Relaxed structures: Fm-3m Ca(111) on I4/m Nb5Se4(110)

7 cells of Ca(111) on 4 of Nb5Se4(110), with [1-21] along [001]; the film is strained by +1.9% and +1.2% in the plane and −0.4% along its normal. The learned potential PET-MAD placed the film on the substrate, for up to three pairs of terminations. DFT then relaxed up to 6 Å on each side of the interface, with the rest of the substrate held and the rest of the film rigid, and the same atoms of each slab alone.

The interface (Ca28Nb40Se32), relaxed in r2SCAN+rVV10:
100
Lattice="6.8886 0 0 3.4443 14.0067 0 0 0 38.4" pbc="T T F"
Se 3.444 5.51 7.412
Se 6.888 5.51 7.412
Se 5.166 12.514 7.412
Se 8.611 12.514 7.412
Nb 3.445 0.494 7.841
Nb 6.889 0.494 7.841
Nb 5.167 7.498 7.841
Nb 8.611 7.498 7.841
Se 1.724 2.446 8.107
Se 5.168 2.446 8.107
Se 3.446 9.45 8.107
Se 6.89 9.45 8.107
Nb 1.723 4.702 9.355
Nb 5.168 4.702 9.355
Nb 3.446 11.705 9.355
Nb 6.89 11.705 9.355
Nb 3.445 6.944 9.825
Nb 6.89 6.944 9.825
Nb 5.167 13.947 9.825
Nb 8.612 13.947 9.825
Nb 3.445 2.243 10.207
Nb 6.889 2.243 10.207
Nb 5.167 9.246 10.207
Nb 8.611 9.246 10.207
Se 3.444 4.592 11.399
Se 6.889 4.592 11.399
Se 5.166 11.595 11.399
Se 8.611 11.595 11.399
Nb 1.722 6.522 12.023
Nb 5.166 6.522 12.023
Nb 3.444 13.525 12.023
Nb 6.889 13.525 12.023
Se 1.722 1.567 12.151
Se 5.166 1.567 12.151
Se 3.444 8.57 12.151
Se 6.889 8.57 12.151
Se 1.722 5.437 14.392
Se 5.166 5.437 14.392
Se 3.444 12.44 14.392
Se 6.889 12.44 14.392
Nb 1.722 0.481 14.52
Nb 5.166 0.481 14.52
Nb 3.444 7.485 14.52
Nb 6.889 7.485 14.52
Se 6.889 2.417 15.186
Se 8.604 9.431 15.197
Se 3.444 2.382 15.295
Se 5.17 9.385 15.358
Nb 3.481 4.817 16.315
Nb 6.862 4.785 16.316
Nb 5.251 11.835 16.342
Nb 8.532 11.799 16.344
Nb 6.881 0.031 16.674
Nb 8.6 7.037 16.674
Nb 3.448 0.059 16.821
Nb 5.188 7.04 16.807
Nb 1.616 2.223 17.296
Nb 5.27 2.301 17.288
Nb 3.293 9.225 17.32
Nb 7.033 9.3 17.34
Se 3.447 11.607 18.328
Se 1.736 4.586 18.355
Se 5.187 4.773 18.471
Se 6.88 11.797 18.571
Nb 3.225 6.613 18.879
Nb 7.168 6.642 18.916
Nb 4.872 13.687 18.895
Nb 8.866 13.66 18.917
Se 5.147 8.463 19.179
Se 3.473 1.418 19.305
Se 6.87 1.884 19.407
Se 8.63 8.789 19.554
Ca 2.184 3.346 21.024
Ca 2.983 11.131 21.207
Ca 5.68 5.184 21.448
Ca 6.56 13.236 21.535
Ca 6.385 9.183 21.576
Ca 6.356 0.864 21.923
Ca 2.466 7.182 21.89
Ca 5.011 3.136 24.705
Ca 1.55 5.054 24.716
Ca 5.055 11.184 24.661
Ca 1.724 1.161 24.796
Ca 5.104 7.185 24.774
Ca 8.528 9.225 24.851
Ca 8.52 13.062 24.861
Ca 3.949 1.147 27.942
Ca 7.393 3.148 27.942
Ca 3.949 5.149 27.942
Ca 7.393 7.15 27.942
Ca 3.949 9.15 27.942
Ca 7.393 11.152 27.942
Ca 3.949 13.152 27.942
Ca 6.25 1.149 31.065
Ca 2.805 3.15 31.065
Ca 6.25 5.151 31.065
Ca 2.805 7.152 31.065
Ca 6.25 9.153 31.065
Ca 2.805 11.154 31.065
Ca 6.25 13.155 31.065

The strained slab of Fm-3m Ca(111) alone (Ca28), relaxed in r2SCAN+rVV10:
28
Lattice="6.8886 0 0 3.4443 14.0067 0 0 0 23.04" pbc="T T F"
Ca 6.232 1.127 6.82
Ca 2.787 3.129 6.822
Ca 6.233 5.129 6.818
Ca 2.79 7.13 6.818
Ca 6.234 9.13 6.82
Ca 2.788 11.13 6.818
Ca 6.233 13.133 6.82
Ca 1.655 1.127 9.922
Ca 5.098 3.127 9.922
Ca 1.656 5.13 9.921
Ca 5.099 7.128 9.922
Ca 8.544 9.128 9.922
Ca 5.099 11.13 9.923
Ca 8.544 13.129 9.923
Ca 3.962 1.126 13.099
Ca 7.407 3.127 13.099
Ca 3.962 5.128 13.099
Ca 7.407 7.129 13.099
Ca 3.962 9.13 13.099
Ca 7.407 11.131 13.099
Ca 3.962 13.132 13.099
Ca 6.263 1.129 16.222
Ca 2.819 3.129 16.222
Ca 6.263 5.13 16.222
Ca 2.819 7.131 16.222
Ca 6.263 9.132 16.222
Ca 2.819 11.133 16.222
Ca 6.263 13.134 16.222
